Relaxed structures: P4/nmm SnO(001) on Fm-3m BaO(100)

5 cells of SnO(001) on 5 of BaO(100), with [1-20] along [01-3]; the film is strained by +2.7% and +2.7% in the plane and −1.0% along its normal. The learned potential PET-MAD placed the film on the substrate, for up to three pairs of terminations. DFT then relaxed up to 6 Å on each side of the interface, with the rest of the substrate held and the rest of the film rigid, and the same atoms of each slab alone.

The interface (35 Ba, 85 O and 50 Sn atoms), relaxed in r2SCAN+rVV10:
170
Lattice="3.9007 7.8013 0 -7.8013 3.9007 0 0 0 56" pbc="T T F"
Ba -3.901 3.9 7.193
Ba 0 3.9 7.193
Ba -3.901 7.8 7.193
Ba -0.001 7.8 7.193
Ba 3.9 7.8 7.193
O -1.955 1.942 7.331
O -5.856 5.843 7.331
O -1.955 5.843 7.331
O 1.946 5.843 7.331
O -1.955 9.743 7.331
O -0.007 0.004 9.865
Ba -1.947 1.954 9.923
O -3.908 3.905 9.865
O -0.007 3.905 9.865
Ba -5.848 5.855 9.923
Ba -1.947 5.855 9.923
Ba 1.953 5.855 9.923
O -3.908 7.806 9.865
O -0.007 7.806 9.865
Ba -1.947 9.755 9.923
Ba 0 0 12.703
O -1.95 1.95 12.703
Ba -3.901 3.901 12.703
Ba 0 3.901 12.703
O -5.851 5.851 12.703
O -1.95 5.851 12.703
O 1.95 5.851 12.703
Ba -3.901 7.801 12.703
Ba 0 7.801 12.703
O -1.95 9.752 12.703
O 0 0 15.461
Ba -1.95 1.95 15.461
O -3.901 3.901 15.461
O 0 3.901 15.461
Ba -5.851 5.851 15.461
Ba -1.95 5.851 15.461
Ba 1.95 5.851 15.461
O -3.901 7.801 15.461
O 0 7.801 15.461
Ba -1.95 9.752 15.461
Ba 0 0 18.219
O -1.95 1.95 18.219
Ba -3.901 3.901 18.219
Ba 0 3.901 18.219
O -5.851 5.851 18.219
O -1.95 5.851 18.219
O 1.95 5.851 18.219
Ba -3.901 7.801 18.219
Ba 0 7.801 18.219
O -1.95 9.752 18.219
Ba -1.943 1.959 20.994
Ba -1.956 5.847 20.996
Ba 1.958 5.846 20.994
Ba -5.849 5.853 21.012
O 0.001 7.803 21.016
Ba -1.955 9.759 20.996
O 0.004 0.008 21.078
O -3.905 3.905 21.085
O 0.007 3.901 21.081
O -3.899 7.798 21.086
O -1.964 1.962 23.576
O -1.929 5.847 23.581
O -5.848 5.859 23.61
O 1.963 5.876 23.576
O -1.954 9.741 23.581
Ba -0.005 0.006 23.742
Ba -3.902 3.896 23.749
Ba 0.004 3.909 23.746
Ba 0.004 7.803 23.669
Ba -3.893 7.802 23.752
Sn -0.862 2.417 27.383
Sn -6.328 3.21 27.383
Sn 2.242 4.749 27.382
Sn -3.224 5.549 27.383
Sn -0.094 7.884 27.392
O 0.29 0.866 28.519
O -2.432 1.252 28.486
O 0.694 3.597 28.527
O -2.045 3.985 28.494
O -4.782 4.362 28.517
O 1.076 6.321 28.485
O -1.654 6.717 28.486
O -4.377 7.092 28.524
O -1.261 9.444 28.486
O -3.994 9.83 28.493
Sn -3.602 2.814 29.614
Sn -0.484 5.152 29.614
Sn -5.944 5.929 29.637
Sn 2.638 7.49 29.612
Sn -2.825 8.273 29.615
Sn -0.874 2.421 32.066
Sn -6.335 3.201 32.066
Sn 2.247 4.762 32.066
Sn -3.214 5.542 32.066
Sn -0.094 7.882 32.066
O 0.296 0.86 33.188
O -2.433 1.249 33.187
O 0.687 3.589 33.187
O -2.045 3.98 33.188
O -4.774 4.369 33.187
O 1.076 6.321 33.188
O -1.653 6.71 33.187
O -4.385 7.101 33.188
O -1.265 9.441 33.188
O -3.994 9.83 33.187
Sn -3.603 2.81 34.305
Sn -0.483 5.15 34.305
Sn -5.944 5.93 34.305
Sn 2.638 7.491 34.305
Sn -2.823 8.271 34.305
Sn -0.874 2.421 36.79
Sn -6.335 3.201 36.79
Sn 2.247 4.762 36.79
Sn -3.214 5.542 36.79
Sn -0.094 7.882 36.79
O 0.296 0.86 37.912
O -2.433 1.249 37.911
O 0.687 3.589 37.911
O -2.045 3.98 37.912
O -4.774 4.369 37.911
O 1.076 6.321 37.912
O -1.653 6.71 37.911
O -4.385 7.101 37.912
O -1.265 9.441 37.912
O -3.994 9.83 37.911
Sn -3.603 2.81 39.029
Sn -0.483 5.15 39.029
Sn -5.944 5.93 39.029
Sn 2.638 7.491 39.029
Sn -2.823 8.271 39.029
Sn -0.874 2.421 41.514
Sn -6.335 3.201 41.514
Sn 2.247 4.762 41.514
Sn -3.214 5.542 41.514
Sn -0.094 7.882 41.514
O 0.296 0.86 42.637
O -2.433 1.249 42.635
O 0.687 3.589 42.635
O -2.045 3.98 42.637
O -4.774 4.369 42.635
O 1.076 6.321 42.637
O -1.653 6.71 42.635
O -4.385 7.101 42.637
O -1.265 9.441 42.637
O -3.994 9.83 42.635
Sn -3.603 2.81 43.753
Sn -0.483 5.15 43.753
Sn -5.944 5.93 43.753
Sn 2.638 7.491 43.753
Sn -2.823 8.271 43.753
Sn -0.866 2.427 46.399
Sn -6.327 3.208 46.399
Sn 2.255 4.768 46.399
Sn -3.206 5.548 46.399
Sn -0.085 7.888 46.399
O 0.303 0.866 47.522
O -2.428 1.256 47.521
O 0.692 3.596 47.521
O -2.037 3.987 47.522
O -4.769 4.377 47.521
O 1.083 6.327 47.522
O -1.648 6.717 47.521
O -4.378 7.107 47.522
O -1.257 9.448 47.522
O -3.988 9.838 47.521
Sn -3.595 2.817 48.645
Sn -0.475 5.158 48.645
Sn -5.936 5.938 48.645
Sn 2.646 7.498 48.645
Sn -2.815 8.278 48.645

The strained slab of P4/nmm SnO(001) alone (50 O and 50 Sn atoms), relaxed in r2SCAN+rVV10:
100
Lattice="3.9007 7.8013 0 -7.8013 3.9007 0 0 0 34.56" pbc="T T F"
Sn -0.875 2.416 6.621
Sn -6.336 3.196 6.621
Sn 2.245 4.757 6.621
Sn -3.215 5.537 6.622
Sn -0.094 7.877 6.621
O 0.295 0.856 7.743
O -2.436 1.246 7.743
O 0.684 3.587 7.743
O -2.044 3.976 7.743
O -4.777 4.367 7.743
O 1.076 6.317 7.743
O -1.655 6.708 7.743
O -4.386 7.097 7.743
O -1.264 9.437 7.743
O -3.997 9.828 7.743
Sn -3.605 2.807 8.863
Sn -0.485 5.148 8.864
Sn -5.947 5.928 8.863
Sn 2.635 7.488 8.864
Sn -2.826 8.268 8.863
Sn -0.878 2.415 11.432
Sn -6.339 3.196 11.432
Sn 2.243 4.756 11.432
Sn -3.219 5.536 11.432
Sn -0.098 7.876 11.432
O 0.291 0.854 12.555
O -2.438 1.243 12.554
O 0.683 3.583 12.554
O -2.049 3.974 12.555
O -4.778 4.363 12.554
O 1.072 6.315 12.555
O -1.657 6.704 12.554
O -4.389 7.095 12.555
O -1.269 9.435 12.555
O -3.998 9.824 12.554
Sn -3.608 2.804 13.672
Sn -0.487 5.144 13.672
Sn -5.948 5.924 13.672
Sn 2.633 7.485 13.672
Sn -2.828 8.265 13.672
Sn -0.878 2.415 16.157
Sn -6.339 3.196 16.157
Sn 2.243 4.756 16.157
Sn -3.219 5.536 16.157
Sn -0.098 7.876 16.157
O 0.291 0.854 17.279
O -2.438 1.243 17.278
O 0.683 3.583 17.278
O -2.049 3.974 17.279
O -4.778 4.363 17.278
O 1.072 6.315 17.279
O -1.657 6.704 17.278
O -4.389 7.095 17.279
O -1.269 9.435 17.279
O -3.998 9.824 17.278
Sn -3.608 2.804 18.396
Sn -0.487 5.144 18.396
Sn -5.948 5.924 18.396
Sn 2.633 7.485 18.396
Sn -2.828 8.265 18.396
Sn -0.878 2.415 20.881
Sn -6.339 3.196 20.881
Sn 2.243 4.756 20.881
Sn -3.219 5.536 20.881
Sn -0.098 7.876 20.881
O 0.291 0.854 22.003
O -2.438 1.243 22.002
O 0.683 3.583 22.002
O -2.049 3.974 22.003
O -4.778 4.363 22.002
O 1.072 6.315 22.003
O -1.657 6.704 22.002
O -4.389 7.095 22.003
O -1.269 9.435 22.003
O -3.998 9.824 22.002
Sn -3.608 2.804 23.12
Sn -0.487 5.144 23.12
Sn -5.948 5.924 23.12
Sn 2.633 7.485 23.12
Sn -2.828 8.265 23.12
Sn -0.87 2.422 25.766
Sn -6.331 3.202 25.766
Sn 2.251 4.762 25.766
Sn -3.21 5.542 25.766
Sn -0.09 7.882 25.766
O 0.299 0.861 26.889
O -2.433 1.25 26.888
O 0.688 3.591 26.888
O -2.042 3.981 26.889
O -4.773 4.371 26.888
O 1.079 6.321 26.889
O -1.652 6.711 26.888
O -4.382 7.102 26.889
O -1.261 9.442 26.889
O -3.993 9.832 26.888
Sn -3.6 2.812 28.012
Sn -0.479 5.152 28.012
Sn -5.94 5.932 28.012
Sn 2.641 7.492 28.012
Sn -2.82 8.272 28.012
